Relaxed structures from a DFT study of Sb substituting for Si at the coincidence interface of B20 CoSi(001) with Ta-terminated WC-type TaN(0001)

They can include metastable forms and reference structures, such as a clean host or a free molecule. Learned potentials proposed many of the starting structures, and made any amorphous part.

A periodic cell (Co80N63SbSi79Ta84), relaxed in r2SCAN with the first 74 atoms held:
307
Lattice="8.7644 0 0 -4.3822 17.5288 0 -0.3116 -1.0505 22.454" pbc="T T T"
Co 3.882 3.992 0.503
Co -0.502 4.121 0.508
Co 3.947 8.681 0.545
Co -0.561 8.758 0.528
Si 7.466 1.862 0.631
Si 3.067 6.29 0.577
Si -1.336 6.476 0.585
Si 2.982 1.716 0.663
Si 3.086 10.933 0.671
Si -1.466 11.014 0.71
Co -0.606 13.179 0.732
Co -0.593 17.106 0.742
Co 4.016 17.264 0.721
Co 4.055 13.082 0.756
Si 3.081 15.164 0.82
Si 1.692 13.062 0.906
Si -1.637 15.138 0.925
Si 1.684 17.248 0.906
Si 1.688 8.6 0.998
Si 1.69 4.043 1.128
Si 6.053 4.155 1.085
Co 0.833 6.434 1.306
Co 5.19 6.435 1.349
Si 6.054 8.641 1.275
Co 0.816 10.894 1.315
Co 5.2 1.917 1.366
Co 0.803 1.946 1.489
Co 0.853 15.151 1.524
Si -2.711 17.23 1.525
Co 5.17 10.843 1.577
Si -2.705 12.961 1.594
Co -3.662 15.147 1.78
N -0.018 4.941 19.437
N -0.019 -0.039 19.543
N 2.909 -0.026 19.532
N 5.828 0.007 19.532
N 7.292 2.448 19.5
N 1.429 2.474 19.473
N 4.379 2.505 19.486
N 2.913 4.954 19.464
N 5.825 4.983 19.461
N -1.473 7.415 19.494
N 1.437 7.44 19.463
N 4.38 7.473 19.518
N 0.001 9.927 19.483
N 2.921 9.933 19.542
N -2.922 9.959 19.544
N -1.463 12.439 19.6
N 1.44 12.474 19.552
N 4.381 12.469 19.633
N -2.93 14.991 19.624
N 0.008 15.025 19.561
N 2.909 14.967 19.618
Ta -1.467 4.138 20.834
Ta 2.89 1.722 20.862
Ta 2.886 6.648 20.875
Ta -1.422 9.074 20.869
Ta 4.372 -0.806 21.004
Ta 7.263 -0.847 20.96
Ta 0.023 1.628 21.005
Ta 5.803 1.726 21.044
Ta 1.437 4.118 21.017
Ta 4.364 4.226 20.956
Ta 0.008 6.552 20.969
Ta 5.821 6.644 21.05
Ta 1.441 9.048 21.025
Ta 4.381 9.159 21.033
Ta 0.008 11.543 21.02
Ta 2.894 11.606 20.99
Ta -1.439 14.159 20.99
Ta 1.46 -0.855 21.132
Ta 1.414 14.095 21.057
Ta -2.907 11.592 21.153
Ta 4.412 14.145 21.185
Co -1.401 5.436 2.603
Co 2.992 5.394 2.64
Co 7.333 0.986 2.725
Si 3.878 3.236 2.725
Si -0.534 3.269 2.711
Si -0.489 7.74 2.696
Si 3.853 7.711 2.711
Co 2.94 9.848 2.701
Co -1.388 9.899 2.741
Co 3.018 1.008 2.817
Si -0.472 12.109 2.865
Si 3.819 12.085 2.909
Co 2.932 14.163 2.881
Si -0.491 16.388 2.942
Co -1.392 14.211 2.979
Si 3.79 16.433 2.963
Si 0.851 5.484 3.443
Co 6.107 3.197 3.534
Si 5.235 5.476 3.45
Co 6.121 7.673 3.55
Si 0.837 9.908 3.525
Si 5.236 1.043 3.576
Si 0.824 1.07 3.63
Co 1.738 3.211 3.592
Co 1.719 7.657 3.568
Si 5.225 9.893 3.62
Si 0.841 14.226 3.708
Co -2.658 12.016 3.783
Co 1.7 12.011 3.776
Si -3.563 14.235 3.821
Co 1.705 16.348 3.8
Co -2.663 16.367 3.823
Co -0.459 4.145 4.79
Co 3.929 4.15 4.838
Si -1.318 6.325 4.811
Si 3.021 6.305 4.846
Co -0.479 8.574 4.867
Co 3.888 8.571 4.866
Co 3.917 -0.226 5.038
Co 8.273 -0.23 5.037
Si 3.03 1.904 4.969
Si 7.406 1.9 4.95
Si -1.335 10.7 5.04
Si 3.017 10.688 5.033
Co -0.479 12.92 5.08
Co 3.884 12.909 5.077
Si 3.011 15.052 5.145
Si -1.355 15.063 5.159
Si 6.097 4.074 5.61
Co 5.177 6.417 5.622
Si 1.641 4.116 5.677
Co 0.785 6.38 5.707
Si 1.649 8.517 5.733
Si 6.061 8.534 5.742
Co 0.773 1.959 5.815
Co 5.199 1.96 5.827
Si 1.628 -0.276 5.897
Co 0.773 10.731 5.908
Co 5.158 10.745 5.912
Si -2.725 12.867 5.949
Si 1.653 12.859 5.938
Si 1.655 17.233 5.896
Co -3.616 15.113 6.021
Co 0.784 15.097 6
Co -1.298 5.401 6.87
Si 3.816 3.244 7.044
Co 2.93 5.435 6.965
Co 2.948 1.047 7.13
Co 7.355 1.049 7.125
Si 3.834 7.73 7.058
Co 2.939 9.814 7.149
Si -0.536 3.274 7.15
Si -0.523 7.663 7.167
Co -1.394 9.807 7.157
Si -0.537 12.031 7.331
Si 3.84 12.034 7.339
Co -1.433 14.186 7.294
Co 2.956 14.181 7.281
Si -0.543 16.428 7.287
Si 3.835 16.449 7.367
Sb 5.327 5.515 7.847
Co 1.675 3.262 7.887
Si 0.778 5.464 7.867
Co 1.676 7.6 7.941
Si 0.763 1.145 8.026
Si 5.225 1.104 7.988
Co 6.163 3.153 8.02
Co 6.149 7.721 8.008
Si 0.799 9.813 8.037
Si 5.236 9.87 8.024
Si 0.83 14.239 8.141
Co -2.665 11.983 8.202
Co 1.692 11.953 8.163
Si -3.583 14.264 8.156
Co -2.699 16.442 8.15
Co 1.726 16.39 8.18
Co 3.909 4.145 9.119
Co 3.899 8.533 9.235
Co 3.869 -0.133 9.335
Si 2.979 2.004 9.314
Co -0.568 4.232 9.349
Si 2.98 6.293 9.271
Co -0.514 8.494 9.429
Co -0.509 12.962 9.495
Co 3.853 12.956 9.518
Co 8.231 -0.085 9.551
Si 3.011 10.609 9.637
Si -1.381 15.178 9.611
Si -1.359 10.704 9.761
Si 2.987 15.115 9.848
Si 7.358 2.088 9.927
Si 1.878 4.221 9.92
Co 4.999 2.092 10.133
Co 0.88 2.23 10.146
Si 5.968 4.186 10.119
Co 0.893 6.223 10.081
Si -1.39 6.318 10.06
Si 1.768 8.329 10.094
Si 5.968 -0.07 10.208
Si 1.714 0.041 10.174
Co 4.985 6.366 10.153
Si 5.978 8.431 10.162
Co 0.83 10.514 10.298
Co 5.185 10.659 10.295
Si 1.621 12.8 10.254
Si -2.749 12.985 10.256
Co 0.734 15.192 10.317
Co -3.538 15.273 10.336
Ta 4.336 4.144 12.144
Ta 2.895 1.591 12.162
Ta 2.891 6.636 12.153
Ta 4.333 9.142 12.246
Ta -1.44 9.25 12.234
Ta -0.024 1.524 12.283
Ta 5.85 1.599 12.332
Ta 1.405 4.144 12.312
Ta 7.332 4.069 12.273
Ta -0.022 6.679 12.311
Ta 5.876 6.659 12.335
Ta 2.927 11.638 12.258
Ta 0 11.753 12.317
Ta 4.355 14.077 12.335
Ta -1.455 14.173 12.25
Ta 2.927 16.571 12.283
Ta -0.013 16.685 12.285
Ta 1.463 9.235 12.401
Ta -2.937 11.662 12.447
Ta 1.48 14.177 12.422
Ta -2.97 16.594 12.446
N 1.443 2.424 13.709
N 4.363 2.455 13.683
N 2.907 4.978 13.68
N 5.832 4.951 13.694
N 1.456 7.486 13.744
N 4.375 7.478 13.727
N -0.015 -0.09 13.829
N 2.904 -0.052 13.771
N 5.829 -0.078 13.773
N 7.308 2.45 13.765
N -0.027 5 13.752
N -1.467 7.52 13.753
N -0.02 10.025 13.782
N 2.932 9.99 13.786
N 5.831 9.967 13.772
N -1.465 12.507 13.82
N 1.452 12.474 13.813
N -2.931 14.933 13.815
N -0.015 14.994 13.786
N 2.931 14.959 13.841
N 4.383 12.462 13.853
Ta 2.909 1.624 15.149
Ta 4.368 4.128 15.12
Ta 2.914 6.639 15.138
Ta -0.012 1.616 15.191
Ta 5.828 1.619 15.184
Ta 1.447 4.128 15.151
Ta 7.29 4.128 15.16
Ta -0.01 6.649 15.175
Ta 5.831 6.639 15.171
Ta 1.454 9.147 15.212
Ta 4.376 9.14 15.193
Ta -1.47 9.15 15.189
Ta 2.916 11.646 15.233
Ta -0.008 11.655 15.233
Ta -1.466 14.149 15.238
Ta -0.012 16.65 15.21
Ta 2.91 16.641 15.228
Ta -2.926 11.645 15.265
Ta 1.453 14.145 15.26
Ta 4.376 14.137 15.268
Ta -2.929 16.637 15.252
N 1.448 2.459 16.608
N 4.369 2.465 16.6
N 7.29 2.452 16.62
N -0.008 4.961 16.599
N 2.91 4.962 16.583
N 5.824 4.964 16.593
N -1.475 7.466 16.619
N 1.454 7.467 16.614
N 4.372 7.469 16.615
N -0.007 9.975 16.65
N -0.012 -0.053 16.672
N 2.911 -0.045 16.654
N 5.831 -0.044 16.657
N 2.92 9.973 16.659
N 5.831 9.971 16.664
N -1.469 12.481 16.699
N 1.456 12.476 16.689
N 4.375 12.476 16.713
N -2.93 14.973 16.711
N -0.011 14.984 16.687
N 2.918 14.975 16.705
Ta 2.909 1.631 18.048
Ta -1.478 4.127 18.028
Ta 1.449 4.13 18.047
Ta 4.369 4.137 18.036
Ta 2.912 6.628 18.036
Ta -0.015 1.622 18.079
Ta 5.828 1.633 18.081
Ta -0.012 6.624 18.05
Ta 5.827 6.633 18.067
Ta -1.472 9.127 18.069
Ta 1.457 9.131 18.089
Ta 4.377 9.136 18.102
Ta -0.006 11.637 18.121
Ta 2.918 11.637 18.132
Ta -1.466 14.146 18.149
Ta 1.453 14.147 18.147
Ta -2.933 16.651 18.147
Ta -0.01 16.663 18.111
Ta 2.909 16.651 18.119
Ta -2.929 11.64 18.165
Ta 4.376 14.143 18.188

A slab (Co80N63SbSi79Ta84, net moment 1.7 μB), relaxed in r2SCAN with the first 74 atoms held:
307
Lattice="8.7644 0 0 -4.3822 17.5288 0 0 0 33.45" pbc="T T F"
N 7.292 2.448 13.733
N 1.429 2.474 13.706
N 4.379 2.505 13.719
N -0.018 4.941 13.67
N 2.913 4.954 13.697
N 5.825 4.983 13.695
N -1.473 7.415 13.727
N 1.437 7.44 13.696
N 0.001 9.927 13.716
N 5.828 0.007 13.765
N 4.38 7.473 13.751
N 2.921 9.933 13.775
N 5.842 9.959 13.778
N -1.463 12.439 13.833
N 1.44 12.474 13.785
N 0.008 15.025 13.794
N -1.473 17.503 13.765
N 4.363 17.49 13.776
N 4.381 12.469 13.867
N -2.93 14.991 13.857
N 2.909 14.967 13.851
Ta 2.89 1.722 15.095
Ta 7.297 4.138 15.067
Ta 2.886 6.648 15.109
Ta -1.422 9.074 15.103
Ta 0.023 1.628 15.238
Ta 1.437 4.118 15.25
Ta 4.364 4.226 15.189
Ta 0.008 6.552 15.202
Ta 2.894 11.606 15.223
Ta -1.439 14.159 15.224
Ta -0.01 16.723 15.237
Ta 2.881 16.682 15.194
Ta 5.803 1.726 15.277
Ta 5.821 6.644 15.283
Ta 1.441 9.048 15.258
Ta 4.381 9.159 15.267
Ta 0.008 11.543 15.253
Ta 1.414 14.095 15.29
Ta 5.857 11.592 15.386
Ta 4.412 14.145 15.418
Ta -2.922 16.674 15.365
Co 3.571 2.941 17.19
Co 7.95 3.071 17.195
Co 3.635 7.631 17.232
Co -0.873 7.708 17.216
Si 7.155 0.812 17.318
Si 2.756 5.24 17.264
Si 7.116 5.425 17.272
Si 2.671 0.666 17.35
Si 2.774 9.882 17.358
Si -1.777 9.964 17.398
Co 3.743 12.031 17.443
Co -0.918 12.128 17.419
Co -0.904 16.055 17.429
Co 3.705 16.214 17.409
Si 2.769 14.113 17.507
Si 1.381 12.011 17.594
Si -1.949 14.087 17.613
Si 1.373 16.198 17.593
Si 1.377 7.549 17.685
Si 1.378 2.992 17.815
Si 5.741 3.105 17.772
Co 0.522 5.383 17.993
Co 4.878 5.384 18.036
Si 5.742 7.591 17.963
Co 0.504 9.844 18.002
Co 4.888 0.867 18.053
Co 0.491 0.895 18.177
Co 0.541 14.1 18.211
Si -3.023 16.18 18.212
Co 4.858 9.792 18.264
Si 5.747 11.91 18.281
Co 4.791 14.097 18.467
Sb 2.913 14.927 4.314
Ta -0.019 1.627 6.527
Ta 2.91 1.594 6.515
Ta 5.84 1.627 6.526
Ta 1.45 4.123 6.498
Ta 4.371 4.123 6.499
Ta 7.293 4.135 6.505
Ta -0.008 6.641 6.503
Ta 2.912 6.64 6.507
Ta 5.83 6.642 6.505
Ta -1.471 9.142 6.526
Ta 1.457 9.156 6.528
Ta 4.368 9.156 6.532
Ta 2.913 11.661 6.544
Ta -2.934 16.628 6.537
Ta -0.008 16.628 6.533
Ta 2.912 16.687 6.534
Ta -0.021 11.639 6.566
Ta 5.845 11.639 6.572
Ta -1.471 14.117 6.581
Ta 1.409 14.114 6.56
Ta 4.416 14.114 6.565
N 1.451 2.451 7.981
N 4.369 2.452 7.981
N 7.293 2.455 7.988
N -0.01 4.965 7.97
N 2.911 4.963 7.968
N 5.831 4.966 7.972
N -1.471 7.472 7.982
N 1.452 7.475 7.98
N 4.371 7.476 7.984
N -0.009 9.974 8.013
N 2.914 9.984 8.006
N 5.833 9.975 8.018
N 1.452 12.467 8.043
N 4.375 12.468 8.05
N -2.924 14.972 8.048
N -0.018 14.972 8.043
N 2.913 14.973 8.002
N -1.473 17.465 7.999
N 1.443 17.478 8.012
N 4.38 17.477 8.015
N -1.472 12.471 8.05
Ta -0.011 1.62 9.413
Ta 2.91 1.62 9.403
Ta 5.831 1.621 9.412
Ta 1.45 4.127 9.386
Ta 4.37 4.128 9.387
Ta 7.293 4.129 9.387
Ta -0.01 6.635 9.39
Ta 2.912 6.636 9.392
Ta 5.831 6.636 9.395
Ta -1.47 9.139 9.418
Ta 1.453 9.141 9.417
Ta 4.373 9.142 9.424
Ta -2.932 16.643 9.444
Ta -0.011 16.645 9.435
Ta 2.912 16.643 9.433
Ta -0.008 11.642 9.454
Ta 2.914 11.644 9.451
Ta 5.833 11.643 9.466
Ta -1.471 14.143 9.473
Ta 1.454 14.144 9.454
Ta 4.372 14.144 9.466
N 1.446 2.458 10.847
N 4.373 2.459 10.848
N -0.007 4.96 10.831
N 2.908 4.96 10.833
N 5.828 4.967 10.834
N -1.474 7.46 10.848
N 1.449 7.468 10.845
N 7.291 2.45 10.85
N 4.375 7.471 10.855
N -0.004 9.968 10.876
N 2.915 9.972 10.885
N 5.831 9.975 10.891
N -1.473 12.473 10.924
N 1.454 12.478 10.909
N 4.377 12.478 10.93
N -2.935 14.977 10.93
N -0.007 14.979 10.912
N 2.915 14.973 10.916
N -1.475 17.475 10.882
N 1.45 17.483 10.882
N 4.374 17.475 10.889
Ta -0.015 1.619 12.309
Ta 2.909 1.627 12.285
Ta 5.83 1.63 12.314
Ta 1.448 4.129 12.284
Ta 4.371 4.137 12.279
Ta 7.288 4.126 12.26
Ta -0.012 6.623 12.28
Ta 2.912 6.63 12.274
Ta 5.829 6.634 12.301
Ta -1.471 9.127 12.298
Ta 1.456 9.131 12.316
Ta 4.376 9.137 12.333
Ta -0.006 11.636 12.347
Ta 2.91 16.648 12.341
Ta -0.01 16.66 12.339
Ta 2.917 11.638 12.357
Ta 5.835 11.64 12.389
Ta -1.467 14.145 12.377
Ta 1.453 14.146 12.368
Ta 4.375 14.142 12.408
Ta -2.934 16.648 12.369
Co 2.654 4.357 19.345
Co 7.029 4.379 19.319
Si 3.554 2.195 19.437
Si 7.912 2.224 19.431
Si 3.533 6.639 19.412
Si -0.827 6.658 19.396
Co -1.705 8.832 19.435
Co 2.611 8.778 19.386
Co 2.622 17.484 19.428
Si -0.796 11.052 19.54
Co -1.682 17.5 19.517
Si 3.507 11.028 19.578
Co 2.613 13.12 19.561
Si -0.813 15.349 19.628
Si 3.488 15.405 19.646
Co -1.71 13.162 19.665
Si 0.514 4.413 20.169
Si 4.903 4.423 20.188
Si 0.511 8.829 20.213
Si 0.514 0.04 20.338
Si 4.91 0.021 20.289
Co 1.412 2.172 20.321
Co 5.787 2.159 20.292
Co 1.393 6.551 20.294
Co 5.795 6.572 20.281
Si 4.906 8.81 20.304
Co 1.395 10.928 20.441
Si 0.524 13.177 20.378
Co 5.788 10.948 20.47
Si 4.898 13.193 20.496
Co -2.971 15.332 20.517
Co 1.388 15.303 20.49
Co 3.605 3.113 21.573
Co 7.965 3.116 21.557
Si 2.717 5.237 21.611
Si 7.094 5.243 21.604
Co -0.767 7.487 21.579
Co 3.587 7.477 21.582
Si 2.715 0.876 21.7
Si 7.083 0.874 21.686
Si -1.642 9.625 21.705
Si 2.708 9.598 21.71
Co 3.594 11.846 21.735
Co -0.776 11.874 21.741
Co -0.762 16.27 21.739
Co 3.577 16.273 21.727
Si -1.661 14.021 21.838
Si 2.711 14.01 21.798
Si 1.338 3.062 22.44
Si 5.728 3.06 22.44
Co 0.468 5.3 22.481
Co 4.852 5.291 22.49
Si 1.355 7.426 22.461
Si 5.727 7.413 22.457
Co 0.466 0.922 22.562
Co 4.853 0.919 22.573
Co 0.465 9.652 22.586
Co 4.859 9.664 22.586
Si 1.342 11.791 22.588
Si 5.741 11.809 22.612
Si -3.059 16.21 22.6
Si 1.347 16.202 22.599
Co 0.476 14.041 22.681
Co 4.841 14.053 22.679
Co 2.651 4.366 23.766
Co 7.039 4.37 23.766
Co -1.734 8.711 23.804
Co 2.658 8.72 23.836
Co 7.037 0.018 23.857
Si 3.544 2.247 23.875
Si 7.926 2.246 23.873
Si -0.832 6.587 23.868
Si 3.549 6.592 23.866
Co 2.666 13.103 23.885
Co -1.719 17.524 23.86
Si -0.825 10.977 23.969
Si 3.549 10.953 23.974
Co -1.725 13.126 23.957
Si -0.826 15.38 24
Si 3.53 15.362 24.04
Si 0.529 0.075 24.742
Si 4.916 0.066 24.748
Co 1.416 2.219 24.695
Co 5.793 2.221 24.692
Si 0.531 4.43 24.666
Si 4.915 4.431 24.667
Co 1.413 6.561 24.689
Co 5.792 6.566 24.691
Si 0.535 8.773 24.72
Si 4.916 8.778 24.73
Co 1.413 10.922 24.784
Co 5.813 10.911 24.779
Si 0.61 13.185 24.844
Si 4.87 13.181 24.821
Co -2.963 15.352 24.82
Co 1.413 15.363 24.795
Co 3.551 3.155 25.964
Co 7.931 3.158 25.965
Co -0.839 7.484 25.976
Co 3.55 7.479 25.988
Co 3.536 11.821 26.083
Co -0.822 11.877 26.084
Co -0.814 16.302 26.077
Co 3.561 16.391 26.052
Si 2.673 5.274 26.246
Si 7.054 5.276 26.242
Si 2.675 0.931 26.285
Si 7.056 0.963 26.285
Si -1.72 9.613 26.334
Si 2.661 9.599 26.328
Si -1.643 14.058 26.349
Co 4.864 0.999 26.846
Co 0.484 5.329 26.809
Co 4.869 5.325 26.813
Co 0.493 1.015 26.852
Si 5.693 3.148 26.861
Si 1.316 3.155 26.861
Si 1.308 7.47 26.875
Si 5.693 7.469 26.884
Co 0.465 9.654 26.851
Co 4.861 9.652 26.879
Co 0.573 14.104 26.907
Co 4.925 14.083 26.901
Si -3.071 16.337 26.947
Si 1.366 16.339 26.895
Si 1.333 11.801 26.965
Si 5.675 11.819 26.955

A slab (Co80N63SbSi79Ta84, net moment 0.7 μB), relaxed in r2SCAN with the first 74 atoms held:
307
Lattice="8.7644 0 0 -4.3822 17.5288 0 0 0 33.45" pbc="T T F"
N 7.292 2.448 13.733
N 1.429 2.474 13.706
N 4.379 2.505 13.719
N -0.018 4.941 13.67
N 2.913 4.954 13.697
N 5.825 4.983 13.695
N -1.473 7.415 13.727
N 1.437 7.44 13.696
N 0.001 9.927 13.716
N 5.828 0.007 13.765
N 4.38 7.473 13.751
N 2.921 9.933 13.775
N 5.842 9.959 13.778
N -1.463 12.439 13.833
N 1.44 12.474 13.785
N 0.008 15.025 13.794
N -1.473 17.503 13.765
N 4.363 17.49 13.776
N 4.381 12.469 13.867
N -2.93 14.991 13.857
N 2.909 14.967 13.851
Ta 2.89 1.722 15.095
Ta 7.297 4.138 15.067
Ta 2.886 6.648 15.109
Ta -1.422 9.074 15.103
Ta 0.023 1.628 15.238
Ta 1.437 4.118 15.25
Ta 4.364 4.226 15.189
Ta 0.008 6.552 15.202
Ta 2.894 11.606 15.223
Ta -1.439 14.159 15.224
Ta -0.01 16.723 15.237
Ta 2.881 16.682 15.194
Ta 5.803 1.726 15.277
Ta 5.821 6.644 15.283
Ta 1.441 9.048 15.258
Ta 4.381 9.159 15.267
Ta 0.008 11.543 15.253
Ta 1.414 14.095 15.29
Ta 5.857 11.592 15.386
Ta 4.412 14.145 15.418
Ta -2.922 16.674 15.365
Co 3.571 2.941 17.19
Co 7.95 3.071 17.195
Co 3.635 7.631 17.232
Co -0.873 7.708 17.216
Si 7.155 0.812 17.318
Si 2.756 5.24 17.264
Si 7.116 5.425 17.272
Si 2.671 0.666 17.35
Si 2.774 9.882 17.358
Si -1.777 9.964 17.398
Co 3.743 12.031 17.443
Co -0.918 12.128 17.419
Co -0.904 16.055 17.429
Co 3.705 16.214 17.409
Si 2.769 14.113 17.507
Si 1.381 12.011 17.594
Si -1.949 14.087 17.613
Si 1.373 16.198 17.593
Si 1.377 7.549 17.685
Si 1.378 2.992 17.815
Si 5.741 3.105 17.772
Co 0.522 5.383 17.993
Co 4.878 5.384 18.036
Si 5.742 7.591 17.963
Co 0.504 9.844 18.002
Co 4.888 0.867 18.053
Co 0.491 0.895 18.177
Co 0.541 14.1 18.211
Si -3.023 16.18 18.212
Co 4.858 9.792 18.264
Si 5.747 11.91 18.281
Co 4.791 14.097 18.467
Ta -0.011 1.605 6.521
Ta 2.911 1.606 6.519
Ta 5.832 1.606 6.52
Ta 1.45 4.12 6.5
Ta 4.372 4.12 6.501
Ta 7.293 4.12 6.5
Ta -0.01 6.638 6.503
Ta 2.912 6.639 6.505
Ta 5.832 6.639 6.506
Ta 1.452 9.15 6.526
Ta -1.471 9.15 6.527
Ta 4.373 9.15 6.531
Ta -0.01 16.633 6.549
Ta 5.833 11.65 6.559
Ta -0.009 11.65 6.553
Ta 2.914 11.65 6.557
Ta -1.471 14.141 6.567
Ta 1.452 14.142 6.565
Ta 4.373 14.141 6.571
Ta -2.932 16.632 6.553
Ta 2.912 16.632 6.551
N 1.449 2.449 7.983
N 4.372 2.449 7.983
N 7.293 2.448 7.983
N -0.011 4.961 7.968
N 2.911 4.962 7.969
N 5.832 4.963 7.97
N -1.471 7.473 7.981
N 1.451 7.473 7.98
N 4.373 7.474 7.984
N -0.009 9.979 8.008
N 2.914 9.98 8.012
N 5.833 9.98 8.014
N -1.471 12.477 8.037
N 1.453 12.477 8.035
N 4.374 12.478 8.041
N -2.932 14.971 8.042
N -0.01 14.971 8.037
N 2.914 14.971 8.04
N -1.472 17.47 8.013
N 1.451 17.47 8.013
N 4.372 17.469 8.015
Ta -0.011 1.618 9.41
Ta 2.91 1.619 9.406
Ta 5.832 1.619 9.409
Ta 1.45 4.126 9.386
Ta 4.371 4.127 9.386
Ta 7.293 4.126 9.384
Ta -0.01 6.635 9.389
Ta 2.912 6.636 9.391
Ta 5.832 6.636 9.394
Ta -1.47 9.142 9.415
Ta 1.452 9.142 9.416
Ta 4.373 9.143 9.423
Ta -0.009 11.644 9.446
Ta -2.932 16.642 9.449
Ta -0.01 16.644 9.441
Ta 2.912 16.643 9.445
Ta 2.914 11.645 9.453
Ta 5.834 11.645 9.458
Ta -1.471 14.144 9.465
Ta 1.452 14.144 9.46
Ta 4.374 14.143 9.473
N 7.291 2.449 10.849
N 1.445 2.458 10.848
N 4.374 2.459 10.848
N -0.008 4.959 10.83
N 2.909 4.96 10.833
N 5.829 4.967 10.833
N -1.474 7.462 10.847
N 1.449 7.468 10.844
N 4.375 7.471 10.854
N -0.005 9.97 10.874
N 2.915 9.971 10.885
N 5.831 9.977 10.888
N -1.473 12.474 10.918
N 1.453 12.477 10.909
N 4.378 12.478 10.93
N -2.933 14.976 10.931
N -0.009 14.978 10.913
N 2.916 14.972 10.923
N -1.475 17.476 10.885
N 1.45 17.483 10.885
N 4.374 17.475 10.892
Ta -0.015 1.62 12.31
Ta 2.909 1.627 12.287
Ta 5.83 1.63 12.315
Ta 1.448 4.129 12.283
Ta 4.371 4.137 12.278
Ta 7.288 4.126 12.259
Ta -0.012 6.624 12.279
Ta 2.912 6.63 12.274
Ta 5.829 6.634 12.3
Ta -1.472 9.127 12.297
Ta 1.456 9.131 12.315
Ta 4.377 9.137 12.333
Ta -0.007 11.636 12.345
Ta 2.91 16.648 12.345
Ta -0.01 16.66 12.341
Ta 2.917 11.637 12.357
Ta 5.835 11.64 12.387
Ta -1.467 14.144 12.375
Ta 1.453 14.145 12.37
Ta 4.375 14.142 12.411
Ta -2.934 16.648 12.371
Co 2.655 4.354 19.345
Co 7.029 4.377 19.319
Si 3.553 2.195 19.438
Si 7.91 2.223 19.433
Si 3.536 6.639 19.412
Si -0.827 6.656 19.395
Co -1.703 8.827 19.431
Co 2.614 8.779 19.382
Co 2.619 17.485 19.43
Si -0.799 11.052 19.536
Co -1.683 17.501 19.518
Si 3.518 11.032 19.578
Co 2.608 13.119 19.563
Si -0.811 15.352 19.628
Si 3.488 15.406 19.648
Co -1.705 13.166 19.663
Si 0.515 4.414 20.169
Si 4.903 4.424 20.189
Si 0.513 8.826 20.212
Si 0.51 0.042 20.341
Si 4.908 0.024 20.295
Co 1.411 2.171 20.324
Co 5.785 2.16 20.296
Co 1.398 6.552 20.287
Co 5.795 6.571 20.278
Si 4.91 8.812 20.306
Co 1.401 10.929 20.43
Si 0.521 13.184 20.38
Co 5.796 10.951 20.452
Si 4.901 13.188 20.497
Co -2.973 15.339 20.514
Co 1.39 15.305 20.495
Co 3.604 3.113 21.575
Co 7.963 3.116 21.56
Si 2.716 5.239 21.609
Si 7.095 5.245 21.603
Co -0.772 7.482 21.571
Co 3.588 7.477 21.58
Si 2.716 0.878 21.705
Si 7.076 0.875 21.698
Si -1.644 9.623 21.696
Si 2.713 9.599 21.703
Co -0.766 11.863 21.732
Co 3.563 11.854 21.725
Co -0.765 16.27 21.743
Co 3.566 16.279 21.731
Si -1.656 14.026 21.829
Si 2.709 14.012 21.807
Si 1.337 3.062 22.442
Si 5.725 3.061 22.447
Co 0.469 5.298 22.48
Co 4.853 5.295 22.488
Si 1.354 7.427 22.453
Si 5.732 7.42 22.453
Co 0.46 0.921 22.569
Co 4.854 0.92 22.581
Co 0.474 9.66 22.566
Co 4.857 9.661 22.578
Si 1.348 11.801 22.58
Si 5.735 11.806 22.587
Si -3.057 16.216 22.591
Si 1.34 16.212 22.609
Co 0.481 14.066 22.691
Co 4.842 14.056 22.674
Co 2.651 4.37 23.765
Co 7.037 4.375 23.768
Co -1.726 8.72 23.804
Co 2.655 8.725 23.831
Co 2.658 -0.001 23.865
Co 7.031 0.003 23.892
Si 3.542 2.249 23.877
Si 7.924 2.253 23.873
Si -0.829 6.596 23.861
Si 3.55 6.6 23.861
Co -1.72 13.121 23.928
Co 2.646 13.122 23.926
Si -0.829 10.963 23.951
Si 3.544 10.956 23.956
Si -0.834 15.388 24.01
Si 3.534 15.388 24.006
Co 1.411 2.221 24.7
Co 5.794 2.229 24.707
Si 0.532 4.438 24.665
Si 4.913 4.447 24.663
Co 1.415 6.569 24.684
Co 5.798 6.578 24.687
Si 0.537 8.784 24.711
Si 4.921 8.79 24.719
Si 0.525 0.071 24.753
Si 4.91 0.072 24.782
Co 1.409 10.932 24.776
Co 5.808 10.925 24.765
Si 0.527 13.162 24.799
Si 4.918 13.175 24.793
Co -2.974 15.361 24.805
Co 1.408 15.342 24.879
Co 3.552 3.169 25.961
Co 7.937 3.168 25.968
Co -0.827 7.496 25.974
Co 3.559 7.495 25.979
Co -0.835 11.847 26.061
Co 3.563 11.85 26.052
Co -0.836 16.308 26.08
Co 3.581 16.31 26.089
Si 7.082 0.957 26.227
Si 2.673 5.289 26.246
Si 7.059 5.294 26.245
Si 2.68 0.946 26.273
Si -1.704 9.617 26.307
Si 2.682 9.618 26.295
Si -1.7 14.027 26.312
Si 2.7 13.984 26.279
Co 0.488 5.335 26.808
Co 4.869 5.351 26.803
Co 0.5 1.004 26.855
Co 4.867 1.091 26.863
Si 1.319 3.157 26.86
Si 5.708 3.2 26.857
Si 1.321 7.475 26.87
Si 5.7 7.489 26.879
Co 0.49 9.664 26.861
Co 4.877 9.681 26.876
Si 1.331 11.818 26.944
Si 5.695 11.859 26.941
Co 0.472 13.966 26.934
Co 4.88 14.096 26.905
Si -3.052 16.311 26.949
Sb 1.318 16.3 27.543
